Relaxed structures from a DFT study of Ga on Al's site next to interstitial H in Al2O3 (R-3c)

They can include metastable forms, forms that only their symmetry keeps from distorting, and reference structures, such as a clean host or a free molecule. Many lattices were held, and may come from another functional. Learned potentials proposed many of the starting structures, and made any amorphous part.

A supercell with the defect (31 Al, 1 Ga, 1 H and 48 O atoms, charge +1), relaxed in r2SCAN:
81
Lattice="4.7596 8.2438 0 9.5191 0 0 4.7596 -2.7479 -8.6642" pbc="T T T"
Al 14.299 -0.005 -8.469
Al 9.5 -0.003 -8.437
Al 11.898 4.126 -8.419
Al 16.665 4.133 -8.422
O 5.681 -1.364 -7.586
O 10.455 -1.352 -7.582
O 7.863 -0.113 -7.585
O 10.194 1.497 -7.606
O 15.02 1.49 -7.601
O 12.824 2.742 -7.572
O 8.051 2.761 -7.579
O 10.243 4.014 -7.583
O 15.01 4.031 -7.592
O 12.628 5.613 -7.585
O 17.39 5.633 -7.572
O 12.662 -0.055 -7.534
Al 11.779 1.426 -6.792
Al 7.148 1.37 -6.742
Al 9.527 5.507 -6.74
Al 14.28 5.524 -6.742
Al 7.141 -1.375 -6.263
H 13.611 0.658 -6.28
Al 9.485 2.773 -6.262
Al 14.34 2.825 -6.311
Al 11.904 -1.38 -6.243
O 13.524 1.287 -5.515
O 11.188 2.644 -5.458
O 4.046 -1.47 -5.401
O 8.792 -1.493 -5.423
O 6.425 0.101 -5.404
O 11.162 0.124 -5.444
O 8.598 1.378 -5.418
O 6.42 2.641 -5.421
O 8.788 4.246 -5.411
O 13.562 4.229 -5.425
O 10.978 5.497 -5.419
O 15.738 5.499 -5.414
Al 9.491 -0.014 -4.578
Al 7.137 4.126 -4.566
Al 11.912 4.13 -4.591
Al 4.85 -0.081 -4.456
Al 7.15 1.378 -4.091
Al 9.522 5.466 -4.089
Al 14.286 5.495 -4.089
Ga 11.841 1.344 -3.99
O 12.677 2.878 -3.28
O 10.455 4.097 -3.264
O 12.634 5.378 -3.255
O 15.012 6.991 -3.256
O 3.348 -0.051 -3.232
O 8.046 -0.013 -3.249
O 5.497 1.247 -3.238
O 10.15 1.256 -3.225
O 7.858 2.864 -3.249
O 5.687 4.123 -3.248
O 7.873 5.377 -3.243
O 10.261 6.943 -3.217
Al 4.783 2.748 -2.402
Al 9.495 2.765 -2.407
Al 7.133 6.847 -2.392
Al 11.912 6.855 -2.399
Al 4.768 -0.009 -1.869
Al 9.504 -0.002 -1.915
Al 7.135 4.123 -1.926
Al 11.903 4.125 -1.932
O 1.652 -0.111 -1.093
O 6.417 -0.115 -1.068
O 4.03 1.486 -1.085
O 8.778 1.493 -1.066
O 10.983 2.737 -1.107
O 6.224 2.751 -1.072
O 4.029 4.005 -1.094
O 8.794 4.009 -1.092
O 6.409 5.605 -1.078
O 11.176 5.604 -1.085
O 8.594 6.863 -1.067
O 13.354 6.872 -1.08
Al 4.748 5.498 -0.251
Al 9.524 5.491 -0.261
Al 2.378 1.37 -0.24
Al 7.134 1.373 -0.236

A supercell with the defect (31 Al, 1 Ga, 1 H and 48 O atoms, charge +1), relaxed in HSE06:
81
Lattice="4.7596 8.2438 0 9.5191 0 0 4.7596 -2.7479 -8.6642" pbc="T T T"
Al 14.299 -0.005 -8.468
Al 9.5 -0.003 -8.437
Al 11.898 4.126 -8.417
Al 16.665 4.133 -8.421
O 5.681 -1.364 -7.586
O 10.455 -1.352 -7.582
O 7.863 -0.113 -7.585
O 10.193 1.498 -7.607
O 15.02 1.49 -7.602
O 12.824 2.742 -7.572
O 8.051 2.762 -7.579
O 10.243 4.014 -7.583
O 15.01 4.031 -7.592
O 12.628 5.614 -7.584
O 17.39 5.634 -7.572
O 12.663 -0.053 -7.532
Al 11.777 1.427 -6.794
Al 7.148 1.37 -6.743
Al 9.527 5.507 -6.741
Al 14.281 5.524 -6.743
Al 7.141 -1.376 -6.262
H 13.608 0.66 -6.279
Al 9.486 2.773 -6.26
Al 14.34 2.825 -6.311
Al 11.905 -1.378 -6.242
O 13.525 1.286 -5.517
O 11.188 2.642 -5.457
O 4.047 -1.47 -5.401
O 8.792 -1.494 -5.423
O 6.426 0.101 -5.403
O 11.164 0.126 -5.441
O 8.598 1.378 -5.418
O 6.421 2.64 -5.421
O 8.788 4.246 -5.411
O 13.563 4.229 -5.425
O 10.978 5.497 -5.419
O 15.738 5.5 -5.414
Al 9.491 -0.014 -4.58
Al 7.137 4.126 -4.568
Al 11.912 4.129 -4.593
Al 4.851 -0.082 -4.456
Al 7.15 1.378 -4.09
Al 9.522 5.466 -4.088
Al 14.286 5.495 -4.088
Ga 11.84 1.343 -3.985
O 12.674 2.873 -3.281
O 10.456 4.097 -3.263
O 12.634 5.376 -3.255
O 15.012 6.991 -3.256
O 3.346 -0.048 -3.232
O 8.047 -0.013 -3.249
O 5.498 1.246 -3.238
O 10.154 1.256 -3.225
O 7.858 2.864 -3.249
O 5.687 4.123 -3.249
O 7.873 5.377 -3.243
O 10.261 6.943 -3.217
Al 4.782 2.748 -2.404
Al 9.494 2.765 -2.408
Al 7.133 6.847 -2.393
Al 11.913 6.854 -2.4
Al 4.768 -0.009 -1.867
Al 9.504 -0.001 -1.914
Al 7.135 4.123 -1.926
Al 11.903 4.125 -1.931
O 1.652 -0.111 -1.093
O 6.417 -0.116 -1.068
O 4.03 1.486 -1.084
O 8.778 1.494 -1.066
O 10.982 2.737 -1.107
O 6.223 2.751 -1.072
O 4.029 4.004 -1.095
O 8.795 4.008 -1.092
O 6.409 5.605 -1.078
O 11.176 5.604 -1.085
O 8.594 6.863 -1.068
O 13.354 6.872 -1.081
Al 4.748 5.498 -0.253
Al 9.524 5.49 -0.263
Al 2.377 1.37 -0.24
Al 7.134 1.373 -0.237

A supercell with the defect (31 Al, 1 Ga, 1 H and 48 O atoms, charge +1), relaxed in PBEsol:
81
Lattice="4.7596 8.2438 0 9.5191 0 0 4.7596 -2.7479 -8.6642" pbc="T T T"
Al 14.304 -0.003 -8.469
Al 9.502 -0.003 -8.434
Al 11.898 4.125 -8.416
Al 16.665 4.133 -8.419
O 5.683 -1.364 -7.587
O 10.459 -1.35 -7.58
O 7.864 -0.115 -7.585
O 10.193 1.499 -7.604
O 15.022 1.491 -7.604
O 12.826 2.743 -7.572
O 8.052 2.761 -7.579
O 10.243 4.013 -7.582
O 15.009 4.03 -7.594
O 12.628 5.615 -7.585
O 17.39 5.635 -7.573
O 12.671 -0.052 -7.525
Al 11.78 1.43 -6.785
Al 7.148 1.37 -6.743
Al 9.527 5.507 -6.741
Al 14.281 5.521 -6.744
Al 7.142 -1.375 -6.261
H 13.583 0.63 -6.308
Al 9.485 2.773 -6.258
Al 14.336 2.818 -6.308
Al 11.904 -1.381 -6.238
O 13.518 1.28 -5.525
O 11.187 2.644 -5.453
O 4.046 -1.471 -5.401
O 8.793 -1.495 -5.423
O 6.426 0.103 -5.404
O 11.162 0.127 -5.442
O 8.596 1.378 -5.418
O 6.42 2.638 -5.42
O 8.787 4.248 -5.411
O 13.563 4.229 -5.425
O 10.976 5.499 -5.418
O 15.736 5.498 -5.413
Al 9.493 -0.013 -4.581
Al 7.137 4.125 -4.568
Al 11.912 4.13 -4.593
Al 4.846 -0.076 -4.463
Al 7.15 1.378 -4.089
Al 9.522 5.469 -4.086
Al 14.286 5.495 -4.087
Ga 11.841 1.345 -3.982
O 12.676 2.877 -3.283
O 10.457 4.099 -3.263
O 12.634 5.376 -3.254
O 15.011 6.993 -3.256
O 3.346 -0.048 -3.234
O 8.048 -0.013 -3.249
O 5.497 1.247 -3.238
O 10.151 1.256 -3.228
O 7.856 2.866 -3.248
O 5.688 4.123 -3.247
O 7.872 5.377 -3.243
O 10.258 6.945 -3.215
Al 4.783 2.748 -2.403
Al 9.495 2.767 -2.41
Al 7.133 6.848 -2.394
Al 11.912 6.855 -2.401
Al 4.769 -0.009 -1.87
Al 9.504 -0.002 -1.912
Al 7.136 4.124 -1.923
Al 11.904 4.125 -1.93
O 1.653 -0.112 -1.093
O 6.42 -0.117 -1.069
O 4.033 1.487 -1.085
O 8.78 1.495 -1.067
O 10.984 2.736 -1.11
O 6.226 2.752 -1.068
O 4.031 4.003 -1.094
O 8.796 4.008 -1.091
O 6.41 5.606 -1.076
O 11.178 5.606 -1.085
O 8.592 6.864 -1.069
O 13.354 6.872 -1.079
Al 4.748 5.498 -0.252
Al 9.525 5.492 -0.263
Al 2.38 1.369 -0.242
Al 7.137 1.371 -0.238

A supercell with the defect (31 Al, 1 Ga, 1 H and 48 O atoms, charge +1), relaxed in RPBE:
81
Lattice="4.7596 8.2438 0 9.5191 0 0 4.7596 -2.7479 -8.6642" pbc="T T T"
Al 14.301 -0.004 -8.468
Al 9.5 -0.004 -8.435
Al 11.898 4.124 -8.416
Al 16.666 4.134 -8.419
O 5.678 -1.364 -7.587
O 10.452 -1.352 -7.582
O 7.864 -0.111 -7.585
O 10.194 1.495 -7.605
O 15.024 1.487 -7.604
O 12.823 2.741 -7.572
O 8.048 2.762 -7.579
O 10.244 4.017 -7.583
O 15.011 4.035 -7.594
O 12.63 5.61 -7.585
O 17.391 5.63 -7.572
O 12.665 -0.052 -7.534
Al 11.78 1.426 -6.789
Al 7.148 1.37 -6.743
Al 9.527 5.507 -6.742
Al 14.281 5.523 -6.744
Al 7.141 -1.375 -6.262
H 13.606 0.65 -6.289
Al 9.486 2.773 -6.259
Al 14.338 2.823 -6.31
Al 11.905 -1.381 -6.24
O 13.525 1.286 -5.517
O 11.186 2.65 -5.459
O 4.044 -1.467 -5.401
O 8.79 -1.492 -5.423
O 6.424 0.099 -5.405
O 11.158 0.121 -5.447
O 8.6 1.378 -5.418
O 6.418 2.642 -5.42
O 8.785 4.244 -5.411
O 13.561 4.227 -5.426
O 10.98 5.498 -5.418
O 15.741 5.499 -5.414
Al 9.491 -0.014 -4.582
Al 7.136 4.126 -4.568
Al 11.912 4.131 -4.594
Al 4.85 -0.082 -4.458
Al 7.15 1.378 -4.089
Al 9.522 5.466 -4.086
Al 14.286 5.495 -4.087
Ga 11.842 1.345 -3.979
O 12.683 2.88 -3.283
O 10.454 4.097 -3.264
O 12.636 5.381 -3.255
O 15.014 6.989 -3.257
O 3.348 -0.055 -3.232
O 8.042 -0.014 -3.249
O 5.499 1.249 -3.238
O 10.145 1.259 -3.228
O 7.858 2.862 -3.248
O 5.685 4.124 -3.247
O 7.874 5.38 -3.243
O 10.262 6.938 -3.214
Al 4.785 2.748 -2.402
Al 9.494 2.767 -2.408
Al 7.132 6.846 -2.393
Al 11.913 6.855 -2.4
Al 4.769 -0.01 -1.867
Al 9.503 -0.002 -1.913
Al 7.135 4.124 -1.924
Al 11.904 4.125 -1.93
O 1.651 -0.108 -1.095
O 6.418 -0.113 -1.069
O 4.029 1.484 -1.086
O 8.777 1.491 -1.067
O 10.987 2.736 -1.111
O 6.228 2.752 -1.07
O 4.029 4.007 -1.093
O 8.793 4.012 -1.092
O 6.408 5.602 -1.076
O 11.176 5.601 -1.084
O 8.596 6.862 -1.067
O 13.358 6.871 -1.08
Al 4.748 5.498 -0.252
Al 9.525 5.491 -0.263
Al 2.378 1.369 -0.242
Al 7.136 1.373 -0.236
